Relaxed structures: P63mc CdBr2(0001) [4H polytype] on I4/mmm Pr2O2Te(101)

4 cells of CdBr2(0001) on 2 of Pr2O2Te(101), with [11-20] along [010]; the film is strained by +2.2% and −1.6% in the plane and +0.3% along its normal. The learned potential PET-MAD placed the film on the substrate, for up to three pairs of terminations. DFT then relaxed up to 6 Å on each side of the interface, with the rest of the substrate held and the rest of the film rigid, and the same atoms of each slab alone.

The interface (32 Br, 16 Cd, 20 O, 20 Pr and 10 Te atoms), relaxed in r2SCAN+rVV10:
98
Lattice="4.0784 0 0 0 13.5953 0 0 0 56" pbc="T T F"
Pr 0 0.41 6.618
Pr 2.039 7.208 6.618
O 2.039 1.417 6.756
O 0 8.215 6.756
Te 0.001 4.768 7.687
Te 2.04 11.566 7.687
O 0.001 1.121 8.729
O 2.04 7.918 8.729
Pr 2.039 2.297 8.991
Pr 0 9.095 8.991
Pr 2.039 6.18 10.368
Pr 0 12.978 10.368
O 2.039 0.57 10.673
O 0 7.368 10.673
Te 0 3.67 11.668
Te 2.039 10.468 11.668
O 2.039 6.763 12.641
O 0 13.561 12.641
Pr 2.039 1.093 12.995
Pr 0 7.89 12.995
Pr 2.039 5.025 14.232
Pr 0 11.822 14.232
O 0 6.152 14.586
O 2.039 12.949 14.586
Te 0 2.447 15.559
Te 2.039 9.245 15.559
O 2.039 5.54 16.532
O 0 12.338 16.532
Pr 0 6.667 16.886
Pr 2.039 13.464 16.886
Pr 2.039 3.801 18.122
Pr 0 10.599 18.122
O 0 4.928 18.477
O 2.039 11.726 18.477
Te 0 1.224 19.449
Te 2.039 8.021 19.449
O 2.041 4.301 20.445
O 4.074 11.116 20.425
Pr 0.002 5.484 20.747
Pr 2.035 12.299 20.731
Pr 4.069 9.418 22.125
Pr 2.044 2.634 22.183
O 2.03 10.564 22.332
O 0.004 3.781 22.395
Te 4.076 0.113 23.343
Te 2.033 6.911 23.322
O 2.048 3.496 24.41
O 4.063 10.283 24.352
Pr 2.024 11.327 24.428
Pr 0.008 4.545 24.496
Br 0.264 2.394 27.357
Br 2.336 5.811 27.356
Br 0.297 9.188 27.451
Br 2.31 12.612 27.462
Cd 2.312 3.532 28.9
Cd 0.275 0.17 29.031
Cd 0.282 6.952 29.014
Cd 2.324 10.297 29.033
Br 2.313 1.293 30.54
Br 0.283 4.654 30.489
Br 2.323 8.031 30.586
Br 0.276 11.469 30.558
Br 0.274 2.338 33.688
Br 2.313 5.737 33.688
Br 0.274 9.136 33.688
Br 2.313 12.534 33.688
Cd 2.311 1.209 35.257
Cd 0.272 4.608 35.257
Cd 2.311 8.007 35.257
Cd 0.272 11.406 35.257
Br 0.273 0.075 36.825
Br 2.312 3.474 36.825
Br 0.273 6.872 36.825
Br 2.312 10.271 36.825
Br 0.273 2.347 40.014
Br 2.313 5.746 40.014
Br 0.273 9.145 40.014
Br 2.313 12.544 40.014
Cd 0.275 0.078 41.583
Cd 2.314 3.477 41.583
Cd 0.275 6.875 41.583
Cd 2.314 10.274 41.583
Br 2.313 1.212 43.151
Br 0.274 4.611 43.151
Br 2.313 8.01 43.151
Br 0.274 11.409 43.151
Br 0.274 2.291 46.283
Br 2.313 5.689 46.283
Br 0.274 9.088 46.283
Br 2.313 12.487 46.283
Cd 2.312 1.165 47.84
Cd 0.273 4.564 47.84
Cd 2.312 7.962 47.84
Cd 0.273 11.361 47.84
Br 0.273 0.033 49.4
Br 2.312 3.432 49.4
Br 0.273 6.831 49.4
Br 2.312 10.23 49.4

The strained slab of P63mc CdBr2(0001) [4H polytype] alone (32 Br and 16 Cd atoms), relaxed in r2SCAN+rVV10:
48
Lattice="4.0784 0 0 0 13.5953 0 0 0 35.84" pbc="T T F"
Br 0.256 2.428 6.935
Br 2.295 5.829 6.937
Br 0.255 9.229 6.936
Br 2.296 12.623 6.933
Cd 0.257 0.159 8.495
Cd 2.296 3.56 8.495
Cd 0.256 6.961 8.496
Cd 2.296 10.359 8.497
Br 2.298 1.287 10.05
Br 0.258 4.69 10.05
Br 2.297 8.087 10.05
Br 0.257 11.484 10.053
Br 0.259 2.37 13.195
Br 2.298 5.769 13.195
Br 0.259 9.168 13.195
Br 2.298 12.566 13.195
Cd 2.297 1.241 14.763
Cd 0.258 4.64 14.763
Cd 2.297 8.039 14.763
Cd 0.258 11.438 14.763
Br 0.259 0.107 16.332
Br 2.298 3.506 16.332
Br 0.259 6.904 16.332
Br 2.298 10.303 16.332
Br 0.259 2.379 19.521
Br 2.298 5.778 19.521
Br 0.259 9.177 19.521
Br 2.298 12.576 19.521
Cd 0.261 0.11 21.09
Cd 2.3 3.509 21.09
Cd 0.261 6.907 21.09
Cd 2.3 10.306 21.09
Br 2.299 1.244 22.657
Br 0.26 4.643 22.657
Br 2.299 8.042 22.657
Br 0.26 11.441 22.657
Br 0.26 2.322 25.79
Br 2.299 5.721 25.79
Br 0.26 9.12 25.79
Br 2.299 12.519 25.79
Cd 2.298 1.197 27.347
Cd 0.259 4.596 27.347
Cd 2.298 7.994 27.347
Cd 0.259 11.393 27.347
Br 0.258 0.065 28.907
Br 2.297 3.464 28.907
Br 0.258 6.863 28.907
Br 2.297 10.262 28.907
